Relaxed structures: P6/mmm ThNi2(10-11) on Fm-3m SrO(100)

5 cells of ThNi2(10-11) on 8 of SrO(100), with [10-1-2] along [010]; the film is strained by +1.3% and +0.0% in the plane and −1.1% along its normal. The learned potential PET-MAD placed the film on the substrate, for up to three pairs of terminations. DFT then relaxed up to 6 Å on each side of the interface, with the rest of the substrate held and the rest of the film rigid, and the same atoms of each slab alone.

The interface (50 Ni, 56 O, 56 Sr and 25 Th atoms), relaxed in r2SCAN+rVV10:
187
Lattice="-7.2816 7.2816 0 -3.6408 -10.9224 0 0 0 43.2" pbc="T T F"
Sr -3.641 -7.282 7.296
Sr -7.282 -3.641 7.296
Sr -3.641 -3.641 7.296
Sr -7.282 0 7.296
Sr -3.641 0 7.296
Sr 0 0 7.296
Sr -7.282 3.641 7.296
Sr -3.641 3.641 7.296
O -5.462 -5.466 7.367
O -1.822 -5.466 7.367
O -9.103 -1.825 7.367
O -5.462 -1.825 7.367
O -1.821 -1.825 7.367
O -5.462 1.816 7.367
O -1.821 1.816 7.367
O -5.462 5.457 7.367
Sr -5.461 -9.1 9.846
O -3.642 -7.28 9.847
Sr -9.102 -5.46 9.846
Sr -5.461 -5.46 9.846
Sr -1.82 -5.46 9.846
O -7.283 -3.64 9.847
O -3.642 -3.64 9.847
Sr -9.102 -1.819 9.846
Sr -5.461 -1.819 9.846
Sr -1.82 -1.819 9.846
O -7.283 0.001 9.847
O -3.642 0.001 9.847
O -0.001 0.001 9.847
Sr -5.461 1.822 9.846
O -7.283 3.642 9.847
O -3.642 3.642 9.847
Sr -3.641 -7.282 12.427
O -5.461 -5.461 12.427
O -1.82 -5.461 12.427
Sr -7.282 -3.641 12.427
Sr -3.641 -3.641 12.427
O -9.102 -1.82 12.427
O -5.461 -1.82 12.427
O -1.82 -1.82 12.427
Sr -7.282 0 12.427
Sr -3.641 0 12.427
Sr 0 0 12.427
O -5.461 1.82 12.427
O -1.82 1.82 12.427
Sr -7.282 3.641 12.427
Sr -3.641 3.641 12.427
O -5.461 5.461 12.427
O -3.641 -7.282 15.002
Sr -5.461 -5.461 15.002
Sr -1.82 -5.461 15.002
O -7.282 -3.641 15.002
O -3.641 -3.641 15.002
Sr -9.102 -1.82 15.002
Sr -5.461 -1.82 15.002
Sr -1.82 -1.82 15.002
O -7.282 0 15.002
O -3.641 0 15.002
O 0 0 15.002
Sr -5.461 1.82 15.002
Sr -1.82 1.82 15.002
O -7.282 3.641 15.002
O -3.641 3.641 15.002
Sr -5.461 5.461 15.002
Sr -3.641 -7.282 17.576
O -5.461 -5.461 17.576
O -1.82 -5.461 17.576
Sr -7.282 -3.641 17.576
Sr -3.641 -3.641 17.576
O -9.102 -1.82 17.576
O -5.461 -1.82 17.576
O -1.82 -1.82 17.576
Sr -7.282 0 17.576
Sr -3.641 0 17.576
Sr 0 0 17.576
O -5.461 1.82 17.576
O -1.82 1.82 17.576
Sr -7.282 3.641 17.576
Sr -3.641 3.641 17.576
O -5.461 5.461 17.576
Sr -5.463 -5.466 20.096
Sr -9.112 -5.448 20.118
O -7.248 -3.672 20.123
Sr -9.083 -1.819 20.13
Sr -5.466 -1.817 20.116
Sr -1.832 -1.837 20.116
Sr -9.089 1.811 20.119
Sr -5.45 1.842 20.125
Sr -5.446 -9.099 20.222
O -7.266 -7.285 20.19
O -3.676 -7.271 20.154
O -3.643 -3.653 20.155
O -7.223 0.047 20.155
O -3.616 0.021 20.202
O -0.057 -0.025 20.204
O -7.289 3.646 20.154
O -9.044 -1.803 22.535
O -5.455 -1.814 22.461
O -9.06 1.812 22.473
O -5.498 5.468 22.459
O -5.44 -9.109 22.74
Sr -7.321 -7.131 22.722
Sr -10.795 -3.663 22.745
Sr -3.735 -3.728 22.685
Sr -7.243 -0.006 22.712
Sr -3.448 -7.312 22.836
Sr -7.314 -3.531 22.85
Sr -3.667 -0.061 22.875
Sr -7.343 3.617 22.886
O -5.471 -5.479 23.213
O -5.366 1.958 23.246
O -2.044 -2.014 23.314
Ni -5.302 -8.996 24.652
Th -5.424 -5.616 25.547
Ni -2.544 -5.668 25.574
Th -2.362 -2.337 25.625
Th -5.046 2.19 25.579
Ni -4.91 -0.549 25.7
Ni -6.839 4.82 25.736
Ni -7.772 -3.499 25.811
Ni -8.213 -5.78 25.908
Ni -3.776 -7.758 26.023
Ni -5.582 -2.725 26.04
Ni -2.763 0.484 26.1
Ni -7.8 2.659 26.138
Th -10.585 -3.291 26.228
Th -7.877 -0.641 26.199
Ni -7.39 -6.644 27.843
Ni -4.434 -3.68 27.777
Ni -1.625 -0.733 27.918
Ni -6.724 1.388 27.865
Ni -9.778 -1.331 28.005
Th -5.443 -8.653 28.222
Th -2.444 -5.725 28.242
Th -4.543 -0.726 28.318
Th -6.731 4.348 28.342
Th -7.401 -3.695 28.384
Ni -5.379 -5.681 28.716
Ni -2.472 -2.797 28.748
Ni -4.7 2.283 28.725
Ni -10.539 -3.466 28.904
Ni -7.628 -0.61 28.858
Ni -4.231 -6.865 30.445
Ni -9.328 -4.681 30.445
Ni -1.318 -3.952 30.445
Ni -6.415 -1.768 30.445
Ni -3.502 1.145 30.445
Th -7.226 -6.781 30.859
Th -4.313 -3.869 30.859
Th -9.411 -1.684 30.859
Th -1.401 -0.956 30.859
Th -6.498 1.228 30.859
Ni -5.129 -8.881 31.277
Ni -2.216 -5.968 31.277
Ni -7.314 -3.784 31.277
Ni -4.401 -0.871 31.277
Ni -6.585 4.226 31.277
Ni -3.987 -10.013 32.973
Ni -6.172 -4.916 32.973
Ni -3.259 -2.003 32.973
Ni -8.356 0.181 32.973
Ni -5.444 3.094 32.973
Th -4.11 -6.984 33.321
Th -9.207 -4.8 33.321
Th -6.294 -1.887 33.321
Th -3.382 1.026 33.321
Th -8.479 3.21 33.321
Ni -7.115 -6.884 33.912
Ni -4.203 -3.971 33.912
Ni -9.3 -1.787 33.912
Ni -1.29 -1.059 33.912
Ni -6.387 1.126 33.912
Ni -5.924 -8.1 35.532
Ni -3.011 -5.188 35.532
Ni -8.108 -3.003 35.532
Ni -5.196 -0.09 35.532
Ni -7.38 5.007 35.532
Th -3.783 -10.217 35.844
Th -5.968 -5.12 35.844
Th -3.055 -2.207 35.844
Th -8.152 -0.023 35.844
Th -5.24 2.89 35.844
Ni -3.744 -7.367 35.967
Ni -8.841 -5.182 35.967
Ni -5.928 -2.27 35.967
Ni -3.015 0.643 35.967
Ni -8.113 2.827 35.967

The strained slab of P6/mmm ThNi2(10-11) alone (50 Ni and 25 Th atoms), relaxed in r2SCAN+rVV10:
75
Lattice="-7.2816 7.2816 0 -3.6408 -10.9224 0 0 0 24" pbc="T T F"
Ni -5.694 -8.314 6.901
Ni -2.778 -5.401 6.899
Ni -7.878 -3.217 6.899
Ni -4.966 -0.307 6.899
Ni -7.15 4.793 6.899
Th -5.589 -5.508 6.991
Th -10.687 -3.324 6.991
Th -2.677 -2.596 6.991
Th -7.774 -0.412 6.991
Th -4.862 2.5 6.991
Ni -3.468 -7.626 7.352
Ni -8.565 -5.442 7.352
Ni -5.652 -2.533 7.352
Ni -2.741 0.382 7.352
Ni -7.834 2.567 7.352
Ni -7.299 -6.708 8.92
Ni -4.386 -3.795 8.922
Ni -9.485 -1.611 8.92
Ni -1.474 -0.883 8.919
Ni -6.572 1.3 8.922
Th -5.269 -8.736 9.491
Th -2.357 -5.823 9.49
Th -7.454 -3.639 9.49
Th -4.541 -0.726 9.49
Th -6.725 4.371 9.491
Ni -5.386 -5.713 9.916
Ni -10.483 -3.529 9.916
Ni -2.473 -2.8 9.917
Ni -7.572 -0.617 9.917
Ni -4.658 2.297 9.916
Ni -4.231 -6.852 11.603
Ni -9.329 -4.667 11.603
Ni -1.319 -3.939 11.603
Ni -6.416 -1.755 11.603
Ni -3.503 1.158 11.603
Th -7.227 -6.768 12.017
Th -4.314 -3.856 12.017
Th -9.412 -1.671 12.017
Th -1.402 -0.943 12.017
Th -6.499 1.242 12.017
Ni -5.13 -8.867 12.435
Ni -2.217 -5.955 12.435
Ni -7.314 -3.77 12.435
Ni -4.402 -0.858 12.435
Ni -6.586 4.239 12.435
Ni -3.988 -10 14.131
Ni -6.173 -4.902 14.131
Ni -3.26 -1.99 14.131
Ni -8.357 0.195 14.131
Ni -5.445 3.107 14.131
Th -4.111 -6.971 14.479
Th -9.208 -4.786 14.479
Th -6.295 -1.874 14.479
Th -3.383 1.039 14.479
Th -8.48 3.224 14.479
Ni -7.116 -6.871 15.07
Ni -4.204 -3.958 15.07
Ni -9.301 -1.774 15.07
Ni -1.291 -1.045 15.07
Ni -6.388 1.139 15.07
Ni -5.925 -8.087 16.69
Ni -3.012 -5.174 16.69
Ni -8.109 -2.99 16.69
Ni -5.197 -0.077 16.69
Ni -7.381 5.02 16.69
Th -3.784 -10.204 17.002
Th -5.969 -5.107 17.002
Th -3.056 -2.194 17.002
Th -8.153 -0.01 17.002
Th -5.241 2.903 17.002
Ni -3.745 -7.353 17.125
Ni -8.842 -5.169 17.125
Ni -5.929 -2.256 17.125
Ni -3.016 0.656 17.125
Ni -8.114 2.841 17.125
